Relaxed surfaces of SrTa2O6 (Pnma)

Miller indices refer to the conventional cell with roughly a = 11.0 Å, b = 7.6 Å, c = 5.6 Å. A slab's termination, or an adsorbate's site, needn't be the most stable one. Unless it was free, the lattice is the bulk crystal's, which may come from another functional.

A (101) slab with H added as an adsorbate (1 H, 48 O, 8 Sr and 16 Ta atoms, net moment 1 μB), relaxed in r2SCAN with the first 19 atoms held:
73
Lattice="7.6379 0 0 0 12.3938 0 0 0 25.4089" pbc="T T F"
O 0.33 5.069 6.848
O 3.481 5.069 6.848
Sr 1.906 9.271 6.841
Sr 1.906 3.246 6.983
O 1.906 0.296 7.253
O 5.724 12.365 7.686
O 0.229 7.885 7.78
O 3.583 7.885 7.779
O 3.903 2.079 7.943
O 7.546 2.079 7.943
Ta 0.03 0.081 8.036
Ta 3.779 0.081 8.036
O 0.266 10.594 8.031
O 3.545 10.594 8.032
Ta 0.025 6.027 8.327
Ta 3.785 6.027 8.328
O 5.724 6.103 8.383
O 1.905 5.899 9.025
O 5.724 9.399 9.129
Ta 3.877 9.022 9.504
Ta 7.57 9.018 9.492
O 1.91 2.689 9.603
O 1.905 9.139 9.632
O 4.12 4.471 9.74
O 7.333 4.469 9.738
O 0.182 0.326 9.845
O 3.628 0.333 9.841
Ta 3.869 2.657 9.81
Ta 7.589 2.656 9.848
O 5.72 2.12 10.136
O 4.019 7.328 10.282
O 7.432 7.319 10.269
O 7.368 10.032 11.164
O 4.071 10.079 11.155
Sr 5.721 12.072 11.231
Sr 5.735 5.85 11.414
Sr 1.9 6.578 11.503
Sr 1.914 0.186 11.708
O 0.267 2.346 11.771
O 3.529 2.296 11.752
O 0.204 5.101 12.651
O 3.612 5.067 12.685
O 1.899 10.24 12.781
O 7.421 11.986 13.035
Ta 0.05 9.7 13.092
Ta 3.796 9.856 13.113
O 4.06 11.948 13.098
O 0.313 7.865 13.204
O 3.468 7.961 13.201
Ta 3.771 3.325 13.335
O 5.703 3.334 13.337
Ta 0.096 3.398 13.43
O 5.727 9.602 13.366
O 1.927 3.145 13.871
O 5.695 6.393 13.93
Ta 3.833 6.558 14.532
Ta 7.603 6.367 14.624
O 7.404 1.805 14.733
O 1.913 6.238 14.67
O 4.01 1.817 14.841
O 0.141 10.287 14.947
Ta 7.524 12.295 14.875
O 3.667 10.361 15.009
Ta 3.546 12.367 14.97
O 7.387 4.496 15.158
O 3.944 4.529 15.294
O 1.747 0.057 15.567
H 3.051 4.387 15.641
O 5.851 12.128 15.708
Sr 5.769 2.949 16.016
O 4.154 7.492 16.009
Sr 5.742 9.331 15.998
O 7.24 7.369 16.057

A (101) slab with H added as an adsorbate (1 H, 48 O, 8 Sr and 16 Ta atoms, net moment 1 μB), relaxed in r2SCAN with the first 19 atoms held:
73
Lattice="7.6379 0 0 0 12.3938 0 0 0 25.4089" pbc="T T F"
O 0.33 5.069 6.848
O 3.481 5.069 6.848
Sr 1.906 9.271 6.841
Sr 1.906 3.246 6.983
O 1.906 0.296 7.253
O 5.724 12.365 7.686
O 0.229 7.885 7.78
O 3.583 7.885 7.779
O 3.903 2.079 7.943
O 7.546 2.079 7.943
Ta 0.03 0.081 8.036
Ta 3.779 0.081 8.036
O 0.266 10.594 8.031
O 3.545 10.594 8.032
Ta 0.025 6.027 8.327
Ta 3.785 6.027 8.328
O 5.724 6.103 8.383
O 1.905 5.899 9.025
O 5.724 9.399 9.129
Ta 7.566 9.008 9.449
Ta 3.871 9.029 9.495
O 1.903 2.678 9.617
O 1.9 9.143 9.648
O 4.114 4.478 9.733
O 7.333 4.48 9.732
O 0.188 0.321 9.846
O 3.62 0.322 9.846
Ta 3.863 2.662 9.839
Ta 7.584 2.664 9.845
O 5.722 2.111 10.088
O 4.016 7.335 10.268
O 7.425 7.336 10.267
O 7.351 10.089 11.127
O 4.108 10.064 11.165
Sr 5.736 12.183 11.257
Sr 5.714 5.839 11.395
Sr 1.904 6.594 11.511
Sr 1.878 0.35 11.78
O 0.205 2.32 11.765
O 3.586 2.327 11.756
O 0.209 5.089 12.611
O 3.597 5.082 12.627
O 1.903 10.275 12.779
Ta 0.01 9.801 12.982
O 4.024 12.06 13.04
Ta 3.765 9.751 13.075
O 3.514 7.93 13.153
O 0.278 7.964 13.159
O 7.392 11.897 13.208
O 5.728 3.301 13.271
Ta 0.043 3.433 13.435
Ta 3.747 3.396 13.425
O 5.736 9.7 13.421
O 1.895 2.998 13.761
O 5.714 6.497 13.867
O 1.895 6.339 14.523
Ta 3.837 6.403 14.569
Ta 7.591 6.445 14.562
O 4.119 1.836 14.846
Ta 3.943 12.341 14.86
Ta 0.109 0.08 15.032
O 7.363 1.89 14.99
O 3.635 10.324 14.954
O 4.019 4.541 15.121
O 7.395 4.572 15.111
O 0.268 10.217 15.087
O 1.993 0.08 15.322
H 1.113 9.898 15.431
O 5.683 12.041 15.602
O 4.15 7.375 16.039
O 7.29 7.417 16.033
Sr 5.69 9.249 15.963
Sr 5.703 3.222 16.112

A (101) slab with H added as an adsorbate (1 H, 48 O, 8 Sr and 16 Ta atoms, net moment 1 μB), relaxed in r2SCAN with the first 19 atoms held:
73
Lattice="7.6379 0 0 0 12.3938 0 0 0 25.4089" pbc="T T F"
O 0.33 5.069 6.848
O 3.481 5.069 6.848
Sr 1.906 9.271 6.841
Sr 1.906 3.246 6.983
O 1.906 0.296 7.253
O 5.724 12.365 7.686
O 0.229 7.885 7.78
O 3.583 7.885 7.779
O 3.903 2.079 7.943
O 7.546 2.079 7.943
Ta 0.03 0.081 8.036
Ta 3.779 0.081 8.036
O 0.266 10.594 8.031
O 3.545 10.594 8.032
Ta 0.025 6.027 8.327
Ta 3.785 6.027 8.328
O 5.724 6.103 8.383
O 1.905 5.899 9.025
O 5.724 9.399 9.129
Ta 3.876 9.011 9.483
Ta 7.573 9.019 9.485
O 1.909 2.679 9.594
O 1.906 9.117 9.635
O 7.335 4.484 9.748
O 0.181 0.323 9.847
O 3.629 0.324 9.846
Ta 3.869 2.664 9.831
Ta 7.585 2.666 9.846
O 4.116 4.483 9.752
O 5.723 2.108 10.111
O 4.028 7.32 10.272
O 7.417 7.326 10.275
O 4.06 10.051 11.157
O 7.396 10.051 11.161
Sr 5.725 12.031 11.161
Sr 5.737 5.816 11.417
Sr 1.885 6.607 11.457
Sr 1.9 0.312 11.714
O 3.544 2.348 11.759
O 0.273 2.375 11.758
O 0.23 5.187 12.707
O 3.576 5.179 12.739
O 1.91 10.303 12.817
O 4.02 12.062 13.037
O 7.43 12.08 13.03
O 5.725 3.45 13.079
Ta 3.762 9.732 13.067
Ta 0.056 9.752 13.085
O 0.331 7.933 13.242
O 3.468 7.914 13.162
O 5.725 9.707 13.336
Ta 3.782 3.324 13.432
Ta 0.038 3.442 13.419
O 1.911 3.135 13.775
O 5.698 6.595 14.006
Ta 3.832 6.266 14.443
Ta 7.624 6.409 14.648
O 4.148 1.862 14.75
O 7.321 1.881 14.768
O 1.929 6.33 14.751
Ta 3.856 12.323 14.844
Ta 7.598 12.372 14.833
O 3.706 10.35 14.974
O 0.12 10.381 14.967
O 1.912 0.128 15.135
O 4.113 4.518 15.145
O 7.342 4.553 15.148
O 5.73 12.15 15.625
Sr 5.768 9.263 15.897
O 4.043 7.437 16.078
O 7.284 7.388 16.116
Sr 5.751 3.085 16.169
H 3.164 7.637 16.419

A (101) slab (48 O, 8 Sr and 16 Ta atoms), relaxed in r2SCAN with the first 19 atoms held:
72
Lattice="7.6379 0 0 0 12.3938 0 0 0 25.4089" pbc="T T F"
O 0.33 5.069 6.848
O 3.481 5.069 6.848
Sr 1.906 9.271 6.841
Sr 1.906 3.246 6.983
O 1.906 0.296 7.253
O 5.724 12.365 7.686
O 0.229 7.885 7.78
O 3.583 7.885 7.779
O 3.903 2.079 7.943
O 7.546 2.079 7.943
Ta 0.03 0.081 8.036
Ta 3.779 0.081 8.036
O 0.266 10.594 8.031
O 3.545 10.594 8.032
Ta 0.025 6.027 8.327
Ta 3.785 6.027 8.328
O 5.724 6.103 8.383
O 1.905 5.899 9.025
O 5.724 9.399 9.129
Ta 3.873 9.017 9.484
Ta 7.575 9.017 9.484
O 1.905 2.668 9.611
O 1.906 9.136 9.626
O 4.114 4.478 9.738
O 7.334 4.478 9.737
O 0.179 0.318 9.845
O 3.631 0.319 9.845
Ta 3.868 2.662 9.839
Ta 7.581 2.662 9.839
O 5.724 2.103 10.103
O 4.015 7.329 10.274
O 7.433 7.329 10.274
O 4.057 10.066 11.157
O 7.392 10.066 11.157
Sr 5.723 12.07 11.196
Sr 5.724 5.844 11.401
Sr 1.906 6.55 11.51
Sr 1.905 0.325 11.712
O 0.238 2.328 11.754
O 3.573 2.327 11.754
O 0.197 5.066 12.637
O 3.614 5.066 12.637
O 1.905 10.289 12.808
Ta 0.048 9.731 13.07
Ta 3.761 9.731 13.07
O 3.999 12.075 13.063
O 7.449 12.075 13.063
O 0.296 7.914 13.174
O 3.516 7.914 13.174
O 5.725 3.261 13.285
O 5.724 9.724 13.301
Ta 0.055 3.377 13.425
Ta 3.757 3.377 13.426
O 1.906 2.997 13.783
O 5.724 6.493 13.887
O 1.905 6.291 14.529
Ta 3.844 6.367 14.585
Ta 7.604 6.367 14.585
O 4.088 1.799 14.877
O 7.363 1.8 14.877
Ta 3.85 12.314 14.872
Ta 7.597 12.313 14.872
O 0.085 10.316 14.966
O 3.727 10.316 14.967
O 4.045 4.509 15.132
O 7.404 4.509 15.131
O 1.906 0.03 15.221
O 5.725 12.098 15.656
Sr 5.725 9.15 15.925
Sr 5.726 3.126 16.068
O 4.149 7.326 16.064
O 7.3 7.326 16.064
